Relaxed structures: amorphous Si59Sr30K6P5 oxide

A learned potential made each cell by melting and quenching, and DFT then relaxed it at 0 K.

A cell of the glass, with its volume free (K2O61P2Si22Sr11), relaxed in r2SCAN+rVV10:
98
Lattice="11.5151 0 0 0 11.5151 0 0 0 11.5151" pbc="T T T"
Sr 11.318 2.396 0.041
O 5.898 0.029 0.255
P 4.477 0.63 0.337
O 11.31 5.055 0.324
Si 9.77 5.481 0.402
O 8.035 8.94 0.443
O 10.877 9.196 0.719
Si 10.959 10.907 0.664
Sr 5.287 9.176 0.999
O 4.435 1.967 1.12
Si 1.331 5.181 1.102
O 3.667 11.038 1.052
O 7.432 3.428 1.43
Si 9.378 9.242 1.365
O 0.455 0.239 1.537
Sr 7.689 0.82 1.601
O 9.48 10.859 1.582
O 9.269 5.268 1.971
O 1.284 3.768 2.07
O 1.314 6.45 2.062
O 9.844 2.612 2.3
Si 8.771 3.761 2.415
O 9.101 8.469 2.765
Sr 2.281 11.502 2.87
Sr 5.183 3.282 3.043
O 5.061 7.644 2.954
O 7.181 10.297 3.222
O 6.168 1.16 3.537
O 3.362 4.693 3.537
Si 1.959 3.915 3.584
K 10.8 6.569 3.834
O 6.561 5.661 3.935
Sr 2.751 7.068 3.88
Si 8.162 9.163 3.912
O 8.27 3.772 3.969
O 2.282 2.332 4.097
Si 5.912 7.163 4.199
Si 6.262 11.282 4.272
O 2.506 9.427 4.423
O 4.906 10.453 4.475
O 0.886 4.549 4.603
O 7.211 8.074 4.582
Sr 10.758 2.542 4.852
O 9.162 9.893 4.941
Si 7.521 4.828 4.961
O 2.885 0.266 5.228
Si 3.522 10.235 5.376
O 4.299 2.642 5.641
O 5.016 7.027 5.556
Si 2.858 1.816 5.669
O 8.618 5.703 5.693
O 7.114 11.308 5.668
O 6.508 3.965 5.87
O 9.644 0.812 6.048
Si 8.705 11.077 6.002
O 1.471 2.413 6.454
O 10.961 6.788 6.512
Si 5.129 3.622 6.643
O 2.638 6.892 6.686
O 10.37 3.775 6.778
O 4.226 4.911 6.948
Si 9.477 6.424 6.926
Si 4.174 6.569 6.889
O 3.77 9.832 6.876
Sr 1.054 4.981 7.026
O 8.545 7.749 7.115
K 1.169 8.989 7.289
O 3.173 1.289 7.493
O 8.791 10.361 7.486
P 1.784 1.832 7.973
O 5.484 2.97 8.077
Si 8.22 8.971 8.064
O 8.173 3.187 8.22
Si 9.669 3.92 8.217
O 0.774 0.81 8.343
O 9.35 5.555 8.313
O 4.976 6.985 8.258
O 6.615 9.071 8.301
Sr 4.892 11.113 8.619
O 6.997 0.902 8.805
Sr 9.712 0.871 8.84
Si 6.863 2.467 8.835
O 1.961 3.05 8.856
Si 5.706 8.043 9.243
O 10.533 3.23 9.358
O 8.955 8.746 9.501
O 6.868 7.285 10.215
O 4.784 8.939 10.156
O 6.568 3.203 10.34
Sr 3.852 3.437 10.391
O 3.928 0.94 10.454
O 10.777 0.001 10.745
Si 8.297 7.895 10.702
O 8.765 4.572 11.041
O 8.724 1.913 11.181
Si 7.888 3.243 11.305
O 9.419 6.961 11.392
O 2.427 4.901 11.504

A cell of the glass, with its volume free (K2O61P2Si22Sr11), relaxed in r2SCAN+rVV10:
98
Lattice="11.3453 0 0 0 11.3453 0 0 0 11.3453" pbc="T T T"
O 1.501 3.048 0.317
O 6.017 9.283 0.283
O 0.297 9.866 0.303
Si 8.338 0.319 0.44
Si 4.978 2.018 0.436
O 6.123 3.097 0.438
O 2.576 7.702 0.375
O 9.276 5.825 0.681
Si 8.377 7.13 0.827
O 5.179 0.452 0.861
O 4.493 6.043 0.916
O 9.375 8.402 1.01
O 0.675 0.786 1.292
O 2.072 5.397 1.256
P 3.162 6.626 1.286
Si 5.899 10.466 1.342
O 9.154 1.336 1.382
Si 9.397 2.923 1.498
Si 0.903 2.344 1.634
O 7.449 10.914 1.621
O 4.04 2.539 1.724
O 10.905 3.089 2.133
O 7.361 6.882 2.073
Sr 5.747 4.569 2.345
Sr 1.954 9.281 2.316
O 8.409 3.594 2.592
O 3.07 7.137 2.728
O 5.203 9.893 2.684
O 1.825 2.428 2.97
Si 3.386 1.942 3.072
O 3.399 0.331 3.156
O 0.31 7.934 3.317
Si 7.62 6.952 3.712
Sr 1.01 5.421 3.778
O 9.04 7.703 3.814
Si 4.459 10.665 3.979
Si 8.638 4.05 4.205
O 7.639 5.4 4.202
O 4.129 5.047 4.254
Sr 7.75 10.037 4.316
O 4.102 2.499 4.4
O 6.508 7.823 4.414
Si 10.503 8.187 4.381
O 10.149 4.375 4.596
O 3.408 9.653 4.656
O 5.616 0.01 4.823
Sr 4.212 7.34 4.983
O 10.261 9.638 5.007
K 11.335 1.981 5.159
O 7.983 2.999 5.218
Si 3.607 3.901 5.26
O 2.005 3.797 5.453
O 10.732 7.002 5.593
O 1.894 6.835 5.699
Sr 6.04 2.055 6.288
P 0.649 6.936 6.562
O 7.712 9.811 6.629
O 4.347 3.766 6.69
Sr 2.085 10.26 6.784
Sr 9.482 4.192 7.313
O 0.599 8.259 7.319
O 0.067 11.312 7.447
O 0.459 5.755 7.502
O 5.198 9.482 7.494
Sr 9.851 9.449 7.623
Si 6.694 10.089 7.795
O 11.139 2.57 8
Sr 2.168 3.459 7.97
O 6.642 0.349 8.146
O 2.849 0.87 8.288
O 7.5 2.769 8.371
O 9.219 0.718 8.539
Si 10.845 1.064 8.467
O 2.849 8.735 8.478
Si 4.308 9.14 8.858
Si 7.746 1.315 8.952
O 7.254 9.358 9.189
O 9.173 5.256 9.367
Sr 1.254 7.282 9.582
O 5.139 7.933 9.611
Si 3.449 0.497 9.715
K 6.135 4.748 9.723
O 4.45 10.54 9.693
O 10.406 8.45 9.846
O 2.49 4.917 9.936
O 0 0.776 10.025
Si 6.49 8.468 10.329
O 4.162 1.836 10.37
O 7.533 1.009 10.563
Si 9.812 4.94 10.757
O 7.446 7.278 10.838
O 2.358 11.297 10.84
O 0.096 5.156 10.862
O 9.268 10.583 11.068
Si 0.798 0.031 11.186
Si 1.603 4.61 11.198
Si 10.161 9.24 11.185
O 9.441 3.441 11.322

A cell of the glass, with its volume free (K2O62P2Si22Sr12), relaxed in r2SCAN+rVV10:
100
Lattice="11.4967 0 0 0 11.4967 0 0 0 11.4967" pbc="T T T"
Si 4.528 10.134 0.061
O 1.562 1.515 0.449
O 10.471 1.724 0.434
Si 7.242 6.035 0.501
O 3.202 10.989 0.482
O 6.597 7.537 0.583
O 4.176 8.621 0.636
Sr 1.37 8.499 0.743
Si 0.141 0.753 0.839
Si 3.072 1.086 0.83
O 5.787 10.682 0.938
O 10.772 5.675 1.028
Si 5.329 7.849 1.538
O 7.749 5.305 1.805
Sr 9.625 3.482 2.009
Sr 6.042 3.503 2.183
O 4.644 6.558 2.179
O 1.068 3.764 2.258
O 0.29 0.567 2.446
O 3.519 1.464 2.36
Si 10.875 6.36 2.434
O 10.247 7.843 2.517
Si 5.978 10.382 2.554
O 1.069 6.457 2.702
O 5.914 8.777 2.712
O 1.221 9.63 2.722
O 7.949 2.272 3.013
Si 1.638 4.951 3.139
O 7.227 11.18 3.124
O 3.241 4.86 3.304
Si 0.305 10.725 3.442
O 4.634 10.819 3.358
O 10.222 10.269 3.454
O 10.272 5.466 3.724
Si 4.449 5.898 3.681
Si 4.285 0.853 3.754
Si 9.704 8.773 3.789
Si 7.334 1.145 3.945
O 5.694 1.658 3.9
O 5.718 5.102 4.157
O 8.186 8.656 4.173
Sr 1.411 2.081 4.39
O 10.641 2.969 4.621
O 1.097 4.808 4.706
O 3.925 7.075 4.678
K 1.583 8.16 4.725
Si 10.963 4.495 4.901
O 0.75 11.247 4.895
O 3.398 0.996 5.03
Sr 7.597 6.481 5.09
O 10.574 8.151 5.069
O 7.858 0.817 5.404
O 5.751 7.874 6.213
Sr 7.239 10.009 6.158
P 4.298 7.443 6.253
O 8.139 4.645 6.404
O 10.766 4.945 6.446
Sr 10.203 0.968 6.504
K 5.573 3.702 6.589
O 3.268 8.51 6.584
Si 10.093 8.557 6.601
O 9.818 10.111 6.767
Sr 2.7 10.949 6.827
O 2.736 3.487 6.912
O 4.036 6.161 7.016
O 8.751 7.781 7.033
O 1.171 1.557 7.242
Si 9.409 4.383 7.311
O 5.05 10.8 7.372
O 11.466 8.028 7.468
Sr 1.696 5.673 7.598
P 2.035 2.605 7.919
O 9.581 2.901 7.898
O 9.597 5.466 8.612
O 3.147 1.7 8.71
Si 5.693 10.894 8.814
O 7.209 10.381 8.868
O 1.376 3.495 8.98
Si 0.447 8.414 8.978
O 1.11 9.972 9.053
O 10.441 0.237 9.223
Sr 8.258 8.303 9.299
O 5.606 0.971 9.361
O 7.442 4.24 9.388
O 4.955 3.506 9.527
Si 4.413 1.989 9.712
O 1.265 7.27 9.692
Si 8.853 4.927 9.931
O 10.618 9.001 9.877
Si 11.26 10.588 9.873
Sr 8.741 1.729 9.992
O 4.782 10.099 9.989
Si 6.273 3.85 10.453
O 9.613 3.889 10.836
O 8.327 6.255 10.773
Sr 0.472 3.872 11.233
O 3.983 1.905 11.282
O 6.758 2.686 11.415
O 5.961 5.177 11.362
O 0.165 10.816 11.48

A cell of the glass, with its volume free (K3O61PSi23Sr11), relaxed in r2SCAN+rVV10:
99
Lattice="11.4722 0 0 0 11.4722 0 0 0 11.4722" pbc="T T T"
O 4.533 7.41 0.075
O 4.857 0.74 0.328
Si 10.75 1.834 0.358
O 3.546 2.991 0.44
O 8.013 4.615 0.385
Sr 7.394 1.632 0.948
O 5.477 5.231 1.137
O 2.728 5.78 1.134
O 10.234 9.619 1.205
Si 4.201 6.318 1.333
Si 3.975 1.716 1.42
O 7.969 8.29 1.722
Sr 5.728 9.236 1.69
O 7.791 10.875 1.777
K 1.202 7.952 1.923
O 10.655 1.616 2.006
Si 8.799 9.637 2.049
O 2.762 1.042 2.131
O 10.108 6.172 2.081
K 1.509 3.55 2.311
O 5.135 2.262 2.467
O 4.634 7.131 2.656
O 8.253 2.178 3.071
K 7.438 5.974 3.163
Si 9.826 2.249 3.256
Si 10.564 5.391 3.341
O 10.397 3.786 3.369
O 9.491 9.675 3.561
O 3.404 4.049 3.783
O 0.685 5.775 3.8
O 5.421 10.373 3.921
Si 4.629 3.057 3.958
O 3.088 9.449 4.046
Sr 2.235 0.318 4.327
Sr 6.621 1.069 4.544
O 10.324 1.441 4.614
O 5.932 3.789 4.561
Sr 4.366 5.956 4.802
P 4.35 9.754 4.821
O 4.232 1.781 4.905
O 10.025 5.947 4.862
O 7.507 8.698 4.853
Si 8.821 9.611 5.012
Si 0.127 6.244 5.274
O 4.936 8.386 5.441
O 8.526 11.136 5.534
O 0.517 7.775 5.598
Si 9.406 1.053 5.928
O 6.572 6.461 5.95
Si 6.529 8.045 5.997
O 4.053 10.627 6.047
O 8.252 2.08 6.244
O 9.743 8.981 6.185
O 1.518 1.186 6.469
O 0.652 5.306 6.452
O 0.615 10.212 6.483
Si 11.282 8.819 6.631
Sr 7.549 4.301 6.951
Sr 3.415 2.464 7.138
Si 0.521 0.227 7.224
O 10.407 0.637 7.151
O 3.216 5.525 7.202
O 6.678 8.891 7.334
Si 1.658 5.177 7.705
O 5.343 4.277 7.834
O 11.241 8.208 8.12
Sr 4.454 9.444 8.151
O 1.658 3.767 8.381
Si 4.371 5.368 8.408
O 1.466 6.386 8.774
O 0.936 11.438 8.779
O 4.708 6.923 8.857
Sr 7.825 10.204 8.916
O 8.277 3.941 9.233
O 1.982 8.987 9.187
Si 0.817 7.779 9.311
O 5.683 11.41 9.297
O 4.077 2.004 9.589
O 3.781 4.711 9.85
Si 1.688 10.482 9.831
O 6.148 8.82 10.13
O 9.725 9.531 10.143
O 3.205 11.016 10.083
Si 4.52 0.517 10.184
Si 5.523 7.38 10.254
O 6.586 6.155 10.413
Si 4.309 3.328 10.525
Si 9.089 4.08 10.575
O 10.314 5.083 10.596
O 5.908 3.456 10.817
Sr 1.195 4.794 10.809
O 0.334 7.522 10.781
O 0.785 10.284 11.141
O 10.255 0.399 11.22
Si 10.594 10.296 11.231
O 0.613 2.542 11.434
O 9.399 2.653 11.355
Si 6.501 4.874 11.413
Sr 9.465 7.182 11.456

A cell of the glass, with its volume free (K2O61P2Si22Sr11), relaxed in r2SCAN+rVV10:
98
Lattice="11.1232 0 0 0 11.1232 0 0 0 11.1232" pbc="T T T"
O 3.294 0.215 0.074
O 7.282 5.377 0.128
Si 10.841 7.122 0.16
O 4.997 3.355 0.383
O 10.077 5.908 0.806
O 10.393 2.835 0.859
O 5.448 6.968 0.94
Si 0.835 3.296 0.99
Si 5.213 8.593 1.087
O 1.796 2.054 1.232
O 0.499 8.148 1.175
Si 2.368 0.543 1.304
O 8.988 0.902 1.277
O 1.133 10.598 1.314
Si 6.654 5.971 1.445
O 3.729 8.866 1.555
Si 4.843 3.802 1.887
P 9.626 2.084 2.066
O 0.851 4.373 2.2
O 3.459 4.65 2.177
O 6.303 9.163 2.174
Si 0.528 9.383 2.249
O 6.011 4.824 2.442
O 7.551 6.862 2.549
O 8.615 3.052 2.591
O 10.115 9.705 2.711
O 3.048 0.567 2.835
O 10.629 1.566 3.042
O 4.815 2.568 3.04
Si 2.174 4.547 3.165
Sr 9.693 5.333 3.196
Si 6.897 8.181 3.336
O 1.41 9.175 3.541
Si 3.481 1.907 3.679
O 2.308 3.014 3.796
Si 9.636 8.948 4.077
O 8.005 9.071 4.133
Sr 3.721 9.325 4.102
K 7.389 0.971 4.184
O 10.125 7.45 4.161
O 1.959 5.616 4.281
O 5.713 7.82 4.341
Sr 0.672 0.852 5.008
O 3.461 1.431 5.219
O 10.224 9.858 5.346
Sr 1.053 7.592 5.478
Sr 5.495 5.845 5.603
O 8.893 2.519 5.722
O 5.177 10.704 5.65
O 0.184 3.135 5.94
O 7.618 6.711 6.157
O 3.429 7.257 6.166
O 1.948 10.032 6.16
K 2.564 3.961 6.34
O 9.493 4.901 6.258
Si 4.526 0.854 6.381
P 9.911 3.355 6.491
O 8.159 10.843 6.619
Sr 6.582 9.004 6.685
Si 9.614 10.291 6.82
O 5.379 2.094 6.886
Si 8.279 5.666 7.165
O 10.634 0.359 7.368
O 3.507 0.442 7.638
Si 2.507 10.263 7.618
Sr 7.589 1.835 7.707
Si 3.779 7.48 7.714
O 0.762 7.33 7.781
O 9.689 9.009 7.802
O 7.238 4.638 7.87
O 5.322 7.106 7.903
O 9.757 3.136 7.995
O 3.368 9.006 8.249
O 1.11 4.739 8.406
O 9.065 6.443 8.428
Si 0.234 0.641 8.827
Si 1.372 6.315 8.791
O 3.036 6.496 8.837
O 1.397 10.579 8.837
O 6.205 10.809 8.76
O 1.038 2.042 8.876
Si 9.099 7.996 8.926
O 3.323 3.424 9.035
O 7.549 8.494 9.132
Si 1.754 3.473 9.249
Sr 5.344 5.215 9.618
Sr 4.689 1.507 9.782
Si 6.797 9.795 9.828
O 10.281 0.47 10.025
O 8.053 1.974 10.127
Sr 9.096 4.288 10.142
O 0.996 6.677 10.344
O 9.919 8.072 10.308
O 1.21 3.93 10.715
Sr 2.409 9.016 10.67
O 7.966 10.462 10.737
Si 8.8 0.724 10.757
O 5.571 9.23 10.757

A cell of the glass, with its volume free (K2O62P2Si22Sr12), relaxed in r2SCAN+rVV10:
100
Lattice="11.2464 0 0 0 11.2464 0 0 0 11.2464" pbc="T T T"
O 10.626 5.54 0.127
Si 11.174 7.059 0.234
O 10.012 8.12 0.192
O 2.593 0.978 0.357
O 0.99 10.049 0.476
O 11.059 3.031 0.885
Sr 6.57 8.566 0.864
Sr 2.856 8.428 0.981
O 4.974 2.048 1.139
Sr 4.528 5.266 1.11
Si 8.616 0.345 1.348
Si 10.431 4.41 1.289
O 6.963 6.165 1.298
Si 3.675 1.092 1.554
O 8.843 4.323 1.597
O 0.711 7.199 1.712
O 8.092 10.117 1.738
O 7.439 1.456 1.898
O 4.137 10.843 2.14
O 10 0.564 2.152
Si 6.125 2.275 2.297
Si 7.565 5.052 2.252
O 6.394 3.884 2.374
O 4.777 7.631 2.351
Sr 10.836 9.574 2.414
O 11.187 4.912 2.67
O 3.048 1.861 2.845
O 2.567 5.587 2.841
Si 1.064 6.077 2.884
Sr 0.246 2.107 3.13
O 2.249 9.308 3.144
Si 3.49 10.173 3.569
O 5.437 1.818 3.692
O 7.858 5.644 3.758
O 6.922 8.131 3.824
Si 5.248 7.847 3.858
O 9.578 7.672 3.984
K 7.128 10.948 4.08
O 9.412 2.919 4.234
Si 8.091 7.135 4.343
O 4.723 9.349 4.33
Si 3.935 1.669 4.438
O 0.774 6.743 4.37
O 3.237 0.153 4.608
O 2.952 2.921 5.032
O 4.968 6.739 4.985
Si 10.91 7.801 5.008
O 0.113 9.299 5.001
O 0.636 1.585 5.467
Sr 2.873 5.584 5.462
P 8.794 2.773 5.57
O 8.638 1.206 5.847
O 7.467 3.401 5.836
O 4.776 1.494 5.978
O 7.931 7.078 5.99
Si 1.78 2.449 6.101
O 8.443 10.078 6.175
O 10.477 7.14 6.422
Sr 6.203 5.228 6.56
O 9.793 3.252 6.702
O 1.368 3.899 6.741
Sr 0.879 10.718 6.834
P 8.598 0.093 7.004
Si 9.086 7.056 7.231
Sr 6.534 9.024 7.198
O 2.496 1.517 7.257
Si 4.12 1.303 7.422
O 4.078 4.65 7.429
O 9.906 0.183 7.785
O 8.935 5.522 7.796
O 7.386 0.275 7.911
O 1.286 6.094 8.03
Si 9.516 4.032 8.108
O 4.361 11.075 8.081
Si 1.264 4.499 8.259
O 5.822 6.824 8.338
O 8.696 8.109 8.338
O 0.796 8.742 8.327
O 4.604 2.349 8.57
O 3.218 7.567 8.68
O 11.025 4.077 8.786
Si 1.601 7.492 8.848
Si 4.052 3.917 8.865
O 8.587 3.292 9.153
O 2.401 3.907 9.249
Si 4.727 7.469 9.307
O 5.3 9.047 9.279
O 0.919 0.296 9.547
Si 4.559 10.463 9.612
Sr 10.148 9.745 9.694
Sr 6.775 1.775 9.934
Sr 10.566 1.941 10.138
O 4.964 4.357 10.095
K 7.595 5.732 10.099
O 3.087 10.079 10.214
O 1.21 7.204 10.446
O 5.466 11.2 10.653
Si 1.817 11.015 10.751
O 4.646 7.184 10.883
O 8.766 0.568 10.987
